Relaxed structures: I41/amd Sn(110) on Pmc21 AlInN2(010) [wurtzite (10-10)]

4 cells of Sn(110) on 3 of AlInN2(010), with [001] along [100]; the film is strained by +3.2% and −2.4% in the plane and +0.1% along its normal. The learned potential PET-MAD placed the film on the substrate, for up to three pairs of terminations. DFT then relaxed up to 6 Å on each side of the interface, with the rest of the substrate held and the rest of the film rigid, and the same atoms of each slab alone.

The interface (Al24In24N48Sn24), relaxed in r2SCAN+rVV10:
120
Lattice="3.288 0 0 0 16.1045 0 0 0 48" pbc="T T F"
N 3.288 3.134 7.249
N 3.288 8.502 7.249
N 3.288 13.871 7.249
In 3.286 5.17 7.407
In 3.286 10.538 7.407
In 3.286 15.906 7.407
Al 1.645 2.661 8.032
Al 1.645 8.029 8.032
Al 1.645 13.397 8.032
N 1.642 0.783 8.271
N 1.642 6.151 8.271
N 1.642 11.519 8.271
N 1.643 3.475 9.797
N 1.643 8.843 9.797
N 1.643 14.212 9.797
Al 1.644 5.346 10.012
Al 1.644 10.714 10.012
Al 1.644 16.082 10.012
N 3.287 0.509 10.827
N 3.287 5.878 10.827
N 3.287 11.246 10.827
In 3.287 2.694 10.891
In 3.287 8.062 10.891
In 3.287 13.43 10.891
In 0 5.364 12.922
In 0 10.732 12.922
In 0 16.101 12.922
N 0 3.183 13.001
N 0 8.551 13.001
N 0 13.919 13.001
Al 1.644 2.673 13.865
Al 1.644 8.041 13.865
Al 1.644 13.409 13.865
N 1.644 0.796 14.017
N 1.644 6.164 14.017
N 1.644 11.533 14.017
N 1.644 3.481 15.561
N 1.644 8.849 15.561
N 1.644 14.217 15.561
Al 1.644 5.357 15.714
Al 1.644 10.725 15.714
Al 1.644 16.093 15.714
N 0 0.499 16.577
N 0 5.867 16.577
N 0 11.235 16.577
In 0 2.68 16.657
In 0 8.048 16.657
In 0 13.416 16.657
In 0 5.364 18.684
In 0 10.732 18.684
In 0 16.101 18.684
N 0 3.183 18.764
N 0 8.551 18.764
N 0 13.919 18.764
Al 1.644 2.673 19.627
Al 1.644 8.041 19.627
Al 1.644 13.409 19.627
N 1.644 0.796 19.78
N 1.644 6.164 19.78
N 1.644 11.533 19.78
N 1.644 3.481 21.323
N 1.644 8.849 21.323
N 1.644 14.217 21.323
Al 1.644 5.357 21.476
Al 1.644 10.725 21.476
Al 1.644 16.093 21.476
N 0 0.499 22.339
N 0 5.867 22.339
N 0 11.235 22.339
In 0 2.68 22.419
In 0 8.048 22.419
In 0 13.416 22.419
In 0.005 0.001 24.447
In 0.005 5.362 24.443
In 3.287 10.72 24.436
N 0 3.18 24.529
N 3.286 8.544 24.515
N 0.005 13.928 24.511
Al 1.644 2.675 25.396
Al 1.642 8.033 25.378
Al 1.649 13.411 25.367
N 1.65 6.155 25.54
N 1.643 11.537 25.519
N 1.649 0.796 25.558
N 1.633 8.873 27.047
N 1.637 3.48 27.1
N 1.658 14.202 27.058
Al 1.654 5.368 27.247
Al 1.638 10.745 27.213
Al 1.655 16.074 27.241
N 0.013 0.479 28.143
N 0.013 5.913 28.091
N 3.282 11.262 28.106
In 3.277 2.671 28.235
In 3.274 8.15 28.227
In 0.014 13.41 28.207
Sn 3.25 10.354 30.132
Sn 0.016 15.526 30.087
Sn 0.121 5.96 30.27
Sn 1.616 3.118 30.766
Sn 3.198 12.495 32.429
Sn 1.447 0.635 32.492
Sn 1.529 8.479 32.611
Sn 3.031 4.523 32.972
Sn 0.048 10.391 34.485
Sn 1.704 14.422 34.489
Sn 0.101 2.279 34.734
Sn 1.499 6.464 34.724
Sn 2.85 0.218 36.674
Sn 1.206 4.244 36.674
Sn 2.85 8.27 36.674
Sn 1.206 12.296 36.674
Sn 2.026 2.23 38.795
Sn 0.382 6.256 38.795
Sn 2.026 10.282 38.795
Sn 0.382 14.308 38.795
Sn 1.212 0.212 40.809
Sn 2.856 4.238 40.809
Sn 1.212 8.265 40.809
Sn 2.856 12.291 40.809

The strained slab of I41/amd Sn(110) alone (Sn24), relaxed in r2SCAN+rVV10:
24
Lattice="3.288 0 0 0 16.1045 0 0 0 24" pbc="T T F"
Sn 2.814 1.633 6.911
Sn 1.182 5.66 6.91
Sn 2.829 9.69 6.91
Sn 1.185 13.709 6.911
Sn 2.897 3.872 8.832
Sn 1.255 7.898 8.831
Sn 2.893 11.922 8.836
Sn 1.239 15.947 8.833
Sn 1.032 1.986 10.948
Sn 2.677 6.012 10.948
Sn 2.681 14.065 10.95
Sn 1.04 10.036 10.951
Sn 2.948 0.154 12.99
Sn 1.304 4.181 12.99
Sn 2.948 8.207 12.99
Sn 1.304 12.233 12.99
Sn 2.124 2.167 15.11
Sn 0.48 6.193 15.11
Sn 2.124 10.219 15.11
Sn 0.48 14.245 15.11
Sn 1.31 0.149 17.124
Sn 2.954 4.175 17.124
Sn 1.31 8.201 17.124
Sn 2.954 12.227 17.124
